Relaxed surfaces of InHf6N4 (Cmcm)

Miller indices refer to the conventional cell with roughly a = 3.3 Å, b = 11.0 Å, c = 17.3 Å. A slab's termination, or an adsorbate's site, needn't be the most stable one. Unless it was free, the lattice is the bulk crystal's, which may come from another functional.

A (001) slab with HfIn beyond the crystal's formula (Hf13In3N8), relaxed in r2SCAN:
24
Lattice="3.289 0 0 1.6445 5.509 0 0 0 32.3036" pbc="T T F"
In 1.644 4.023 6.947
Hf 3.289 1.701 7.828
Hf 3.289 4.975 9.243
N 3.289 0.949 9.836
Hf 1.644 2.428 10.471
N 3.289 3.92 11.202
Hf 1.644 5.449 11.777
N 1.644 1.468 12.46
Hf 3.289 3.008 13.232
N 1.644 4.44 13.846
Hf 1.644 0.34 14.31
In 3.289 1.758 16.152
Hf 1.644 4.044 16.152
Hf 1.644 0.34 17.993
N 1.644 4.44 18.458
Hf 3.289 3.008 19.072
N 1.644 1.468 19.844
Hf 1.644 5.449 20.526
N 3.289 3.92 21.101
Hf 1.644 2.428 21.832
N 3.289 0.949 22.468
Hf 3.289 4.975 23.06
Hf 3.289 1.701 24.475
In 1.644 4.023 25.356

A (001) slab with In2 beyond the crystal's formula (Hf24In6N16), relaxed in r2SCAN:
46
Lattice="3.289 0 0 0 11.0181 0 0 0 32.3036" pbc="T T F"
In 0 9.39 7.17
In 1.644 3.526 7.266
Hf 1.644 7.029 7.744
Hf 0 5.004 9.198
Hf 1.644 10.681 9.279
N 1.644 6.479 9.831
N 0 1.03 9.881
Hf 0 7.969 10.392
Hf 1.644 2.444 10.529
N 1.644 9.526 11.138
N 0 3.957 11.206
Hf 1.644 5.486 11.767
Hf 0 11.002 11.856
N 0 7.036 12.414
N 1.644 1.525 12.481
Hf 1.644 8.564 13.186
Hf 0 3.055 13.272
N 1.644 4.491 13.828
N 0 9.972 13.883
Hf 1.644 0.382 14.334
Hf 0 5.917 14.299
Hf 1.644 4.093 16.12
In 1.644 7.326 16.134
In 0 1.817 16.17
Hf 0 9.602 16.183
Hf 1.644 0.408 18.005
Hf 0 5.892 17.97
N 1.644 4.463 18.421
N 0 10 18.475
Hf 1.644 8.564 19.031
Hf 0 3.055 19.117
N 0 7.034 19.823
N 1.644 1.527 19.89
Hf 1.644 5.493 20.448
Hf 0 10.995 20.536
N 1.644 9.466 21.098
N 0 4.017 21.166
Hf 0 7.953 21.775
Hf 1.644 2.46 21.911
N 1.644 6.539 22.423
N 0 0.97 22.472
Hf 0 5.172 23.025
Hf 1.644 10.514 23.106
Hf 0 1.52 24.56
In 0 9.035 25.037
In 1.644 3.88 25.134

A (001) slab with Hf4In3 beyond the crystal's formula (Hf34In8N20), relaxed in r2SCAN:
62
Lattice="3.289 0 0 0 11.0181 0 0 0 40.9554" pbc="T T F"
In 1.644 3.957 8.347
In 0 9.466 8.347
Hf 1.644 0.764 9.191
Hf 0 6.273 9.191
Hf 0 2.952 10.614
Hf 1.644 8.461 10.614
N 1.644 1.539 11.237
N 0 7.048 11.237
Hf 0 0.006 11.742
Hf 1.644 5.515 11.742
N 0 3.971 12.502
N 1.644 9.48 12.502
Hf 1.644 2.453 13.258
Hf 0 7.963 13.258
N 0 1.008 13.839
N 1.644 6.517 13.839
Hf 0 5.114 14.306
Hf 1.644 10.623 14.306
In 1.644 3.687 16.149
In 0 9.196 16.149
Hf 0 1.4 16.163
Hf 1.644 6.909 16.163
Hf 0 5.11 17.992
Hf 1.644 10.619 17.992
N 0 1.023 18.454
N 1.644 6.532 18.454
Hf 1.644 2.442 19.076
Hf 0 7.951 19.076
N 0 3.957 19.851
N 1.644 9.467 19.851
Hf 0 0 20.478
Hf 1.644 5.509 20.478
N 1.644 1.552 21.104
N 0 7.061 21.104
Hf 0 3.067 21.879
Hf 1.644 8.576 21.879
N 1.644 4.486 22.502
N 0 9.995 22.502
Hf 1.644 0.399 22.963
Hf 0 5.908 22.963
In 0 1.823 24.807
Hf 1.644 4.109 24.793
In 1.644 7.332 24.807
Hf 0 9.618 24.793
Hf 1.644 0.395 26.65
Hf 0 5.904 26.65
N 1.644 4.501 27.117
N 0 10.01 27.117
Hf 0 3.056 27.697
Hf 1.644 8.565 27.697
N 1.644 1.538 28.453
N 0 7.047 28.453
Hf 1.644 5.503 29.214
Hf 0 11.012 29.214
N 0 3.97 29.719
N 1.644 9.479 29.719
Hf 1.644 2.557 30.341
Hf 0 8.066 30.341
Hf 0 4.745 31.765
Hf 1.644 10.254 31.765
In 0 1.552 32.608
In 1.644 7.061 32.608
